Relaxed structures from a DFT study of these cases:
- Ag on N's site in TiN (Fm-3m)
- Ag on Ti's site in TiN (Fm-3m)
- interstitial Ag in TiN (Fm-3m)
- dissolved Ag in TiN (Fm-3m)
- Ag migration by the interstitial mechanism in TiN (Fm-3m)
- Ag migration by the vacancy mechanism in TiN (Fm-3m)
- a neutral N vacancy in TiN (Fm-3m)

They can include metastable forms and reference structures, such as a clean host or a free molecule. Learned potentials proposed many of the starting structures, and made any amorphous part.

The perfect supercell (64 N and 64 Ti atoms), relaxed in r2SCAN:
128
Lattice="0 8.4649 8.4649 8.4649 0 8.4649 8.4649 8.4649 0" pbc="T T T"
N 2.112 2.116 2.115
Ti 4.229 2.116 2.115
N 4.229 4.232 2.115
Ti 6.345 4.232 2.115
N 6.345 6.348 2.115
Ti 8.461 6.348 2.115
N 8.461 8.465 2.115
Ti 10.577 8.465 2.115
N 4.229 2.116 4.232
Ti 6.345 2.116 4.232
N 2.112 4.232 4.232
Ti 4.229 4.232 4.232
N 6.345 4.232 4.232
Ti 8.461 4.232 4.232
N 4.229 6.348 4.232
Ti 6.345 6.348 4.232
N 8.461 6.348 4.232
Ti 10.577 6.348 4.232
N 6.345 8.465 4.232
Ti 8.461 8.465 4.232
N 10.577 8.465 4.232
Ti 12.693 8.465 4.232
N 8.461 10.581 4.232
Ti 10.577 10.581 4.232
N 6.345 2.116 6.348
Ti 8.461 2.116 6.348
N 4.229 4.232 6.348
Ti 6.345 4.232 6.348
N 8.461 4.232 6.348
Ti 10.577 4.232 6.348
N 2.112 6.348 6.348
Ti 4.229 6.348 6.348
N 6.345 6.348 6.348
Ti 8.461 6.348 6.348
N 10.577 6.348 6.348
Ti 12.694 6.348 6.348
N 4.229 8.465 6.348
Ti 6.345 8.465 6.348
N 8.461 8.465 6.348
Ti 10.577 8.465 6.348
N 12.694 8.465 6.348
Ti 14.81 8.465 6.348
N 6.345 10.581 6.348
Ti 8.461 10.581 6.348
N 10.577 10.581 6.348
Ti 12.693 10.581 6.348
N 8.461 12.697 6.348
Ti 10.577 12.697 6.348
N 8.461 2.116 8.464
Ti 10.577 2.116 8.464
N 6.345 4.232 8.464
Ti 8.461 4.232 8.464
N 10.577 4.232 8.464
Ti 12.693 4.232 8.464
N 4.229 6.348 8.464
Ti 6.345 6.348 8.464
N 8.461 6.348 8.464
Ti 10.577 6.348 8.464
N 12.694 6.348 8.464
Ti 14.81 6.348 8.464
N 2.112 8.465 8.464
Ti 4.229 8.465 8.464
N 6.345 8.465 8.464
Ti 8.461 8.465 8.464
N 10.577 8.465 8.464
Ti 12.694 8.465 8.464
N 14.81 8.465 8.464
Ti 16.926 8.465 8.464
N 4.229 10.581 8.464
Ti 6.345 10.581 8.464
N 8.461 10.581 8.464
Ti 10.577 10.581 8.464
N 12.694 10.581 8.464
Ti 14.81 10.581 8.464
N 6.345 12.697 8.464
Ti 8.461 12.697 8.464
N 10.577 12.697 8.464
Ti 12.693 12.697 8.464
N 8.461 14.813 8.464
Ti 10.577 14.813 8.464
N 8.461 4.232 10.58
Ti 10.577 4.232 10.58
N 6.345 6.348 10.58
Ti 8.461 6.348 10.58
N 10.577 6.348 10.58
Ti 12.694 6.348 10.58
N 4.229 8.465 10.58
Ti 6.345 8.465 10.58
N 8.461 8.465 10.58
Ti 10.577 8.465 10.58
N 12.694 8.465 10.58
Ti 14.81 8.465 10.58
N 6.345 10.581 10.58
Ti 8.461 10.581 10.58
N 10.577 10.581 10.58
Ti 12.694 10.581 10.58
N 14.81 10.581 10.58
Ti 16.926 10.581 10.58
N 8.461 12.697 10.58
Ti 10.577 12.697 10.58
N 12.694 12.697 10.58
Ti 14.81 12.697 10.58
N 10.577 14.813 10.58
Ti 12.693 14.813 10.58
N 8.461 6.348 12.697
Ti 10.577 6.348 12.696
N 6.345 8.465 12.697
Ti 8.461 8.465 12.697
N 10.577 8.465 12.697
Ti 12.693 8.465 12.697
N 8.461 10.581 12.697
Ti 10.577 10.581 12.697
N 12.694 10.581 12.697
Ti 14.81 10.581 12.697
N 10.577 12.697 12.697
Ti 12.694 12.697 12.697
N 14.81 12.697 12.697
Ti 16.926 12.697 12.696
N 12.694 14.813 12.697
Ti 14.81 14.813 12.697
N 8.461 8.465 14.813
Ti 10.577 8.465 14.813
N 10.577 10.581 14.813
Ti 12.693 10.581 14.813
N 12.694 12.697 14.813
Ti 14.81 12.697 14.813
N 14.81 14.813 14.813
Ti 16.926 14.813 14.813
